Relaxed structures from a DFT study of SiICH3 adsorbed on Si/Ti-terminated Ti5Si3(0001)

They can include metastable forms and reference structures, such as a clean host or a free molecule. Learned potentials proposed many of the starting structures, and made any amorphous part.

A slab (CH3ISi37Ti54, net moment 2.8 μB), relaxed in rev-vdW-DF2 with the first 48 atoms held:
96
Lattice="12.894 0 0 -6.447 11.1665 0 0 0 25" pbc="T T F"
Si 6.447 0.807 6
Si 2.525 1.458 6
Si 10.369 1.458 6
Ti 0 1.858 6
Ti 4.838 2.793 6
Ti 8.056 2.793 6
Si 0 4.529 6
Si 3.922 5.18 6
Si 8.972 5.18 6
Ti 6.447 5.58 6
Ti -1.609 6.515 6
Ti 1.609 6.515 6
Si 6.447 8.251 6
Si -2.525 8.902 6
Si 2.525 8.902 6
Ti 0 9.303 6
Ti -4.838 10.237 6
Ti 4.838 10.237 6
Ti 4.298 0 7.276
Ti 8.596 0 7.276
Ti -2.149 3.722 7.276
Ti 2.149 3.722 7.276
Ti -4.298 7.444 7.276
Ti 4.298 7.444 7.276
Ti 1.609 0.929 8.552
Ti 11.285 0.929 8.552
Ti 6.447 1.864 8.552
Si 3.922 2.264 8.552
Si 8.972 2.264 8.552
Si 0 2.915 8.552
Ti 4.838 4.651 8.552
Ti 8.056 4.651 8.552
Ti 0 5.586 8.552
Si -2.525 5.987 8.552
Si 2.525 5.987 8.552
Si 6.447 6.637 8.552
Ti -1.609 8.373 8.552
Ti 1.609 8.373 8.552
Ti 6.447 9.308 8.552
Si -3.922 9.709 8.552
Si 3.922 9.709 8.552
Si 0 10.36 8.552
Ti 4.298 0 9.829
Ti 8.596 0 9.829
Ti -2.149 3.722 9.829
Ti 2.149 3.722 9.829
Ti -4.298 7.444 9.829
Ti 4.298 7.444 9.829
Ti 0.002 1.825 11.035
Ti -4.866 10.249 11.046
Si 6.451 0.779 11.084
Si 10.342 1.473 11.099
Ti 4.871 2.814 11.071
Ti 8.029 2.808 11.076
Si -0.003 4.479 11.121
Si 3.895 5.2 11.087
Si 8.991 5.191 11.074
Ti 6.445 5.544 11.069
Ti -1.585 6.528 11.086
Ti 1.577 6.53 11.088
Si 6.449 8.216 11.117
Si -2.565 8.924 11.116
Si 2.557 8.922 11.102
Ti -0.002 9.27 11.088
Ti 4.868 10.247 11.056
Si 2.554 1.472 11.166
Ti 4.341 0.012 12.532
Ti 8.586 0.003 12.539
Ti 2.177 3.743 12.531
Ti 10.703 3.748 12.531
Ti 4.296 7.449 12.539
Ti 8.601 7.401 12.528
Ti 11.269 0.963 13.52
Ti 6.438 1.839 13.472
Ti 4.812 4.654 13.468
Ti 8.073 4.657 13.465
Ti 0.005 5.585 13.482
Ti -1.601 8.373 13.479
Ti 1.633 8.384 13.478
Ti 6.493 9.281 13.548
Si -0.01 2.934 13.559
Si 6.442 6.579 13.645
Si -3.899 9.697 13.568
Si 3.959 9.743 13.646
Ti 1.58 0.902 13.663
Si 3.954 2.281 13.655
Si 8.924 2.285 13.672
Si -2.482 6.01 13.709
Si 2.497 6.013 13.694
Si 0.011 10.315 13.702
Si 5.992 11.089 15.369
H 6.616 8.485 15.481
C 6.306 9.355 16.138
I 1.802 1.135 16.443
H 5.392 9 16.635
H 7.126 9.427 16.866

A slab (CH3ISi37Ti54, net moment 2.4 μB), relaxed in rev-vdW-DF2 with the first 48 atoms held:
96
Lattice="12.894 0 0 -6.447 11.1665 0 0 0 25" pbc="T T F"
Si 6.447 0.807 6
Si 2.525 1.458 6
Si 10.369 1.458 6
Ti 0 1.858 6
Ti 4.838 2.793 6
Ti 8.056 2.793 6
Si 0 4.529 6
Si 3.922 5.18 6
Si 8.972 5.18 6
Ti 6.447 5.58 6
Ti -1.609 6.515 6
Ti 1.609 6.515 6
Si 6.447 8.251 6
Si -2.525 8.902 6
Si 2.525 8.902 6
Ti 0 9.303 6
Ti -4.838 10.237 6
Ti 4.838 10.237 6
Ti 4.298 0 7.276
Ti 8.596 0 7.276
Ti -2.149 3.722 7.276
Ti 2.149 3.722 7.276
Ti -4.298 7.444 7.276
Ti 4.298 7.444 7.276
Ti 1.609 0.929 8.552
Ti 11.285 0.929 8.552
Ti 6.447 1.864 8.552
Si 3.922 2.264 8.552
Si 8.972 2.264 8.552
Si 0 2.915 8.552
Ti 4.838 4.651 8.552
Ti 8.056 4.651 8.552
Ti 0 5.586 8.552
Si -2.525 5.987 8.552
Si 2.525 5.987 8.552
Si 6.447 6.637 8.552
Ti -1.609 8.373 8.552
Ti 1.609 8.373 8.552
Ti 6.447 9.308 8.552
Si -3.922 9.709 8.552
Si 3.922 9.709 8.552
Si 0 10.36 8.552
Ti 4.298 0 9.829
Ti 8.596 0 9.829
Ti -2.149 3.722 9.829
Ti 2.149 3.722 9.829
Ti -4.298 7.444 9.829
Ti 4.298 7.444 9.829
Ti -0.002 1.837 11.04
Si 6.449 0.772 11.086
Si 2.553 1.476 11.079
Si 10.341 1.475 11.102
Ti 4.867 2.801 11.084
Ti 8.027 2.803 11.08
Si 0.002 4.488 11.113
Si 3.898 5.186 11.077
Si 8.996 5.185 11.078
Ti 6.447 5.531 11.068
Ti -1.584 6.522 11.082
Ti 1.582 6.536 11.091
Si -2.549 8.914 11.097
Si 2.576 8.929 11.118
Ti 0.01 9.272 11.08
Ti -4.867 10.246 11.069
Ti 4.881 10.265 11.053
Si 6.445 8.207 11.168
Ti 4.316 0.022 12.528
Ti 8.591 0.018 12.54
Ti 2.181 3.738 12.532
Ti 10.72 3.727 12.538
Ti 4.29 7.391 12.529
Ti 8.608 7.385 12.532
Ti 1.546 0.928 13.447
Ti -1.553 8.335 13.44
Ti 11.352 0.894 13.463
Ti 6.447 1.845 13.466
Ti 4.813 4.638 13.468
Ti 8.083 4.645 13.466
Ti 0.002 5.577 13.484
Ti 1.615 8.373 13.483
Si -0.001 2.926 13.607
Si 6.447 6.562 13.647
Si -3.9 9.666 13.561
Si 3.929 9.693 13.566
Si 3.938 2.268 13.699
Si 8.953 2.27 13.684
Si -2.48 5.994 13.709
Si 2.484 6.003 13.711
Ti 6.444 9.23 13.705
Si 0 10.322 13.686
Si -4.789 10.795 15.538
I 6.122 9.191 16.499
H -2.592 10.79 16.653
C -3.568 10.36 16.925
H -3.469 9.273 17.059
H -3.9 10.803 17.875
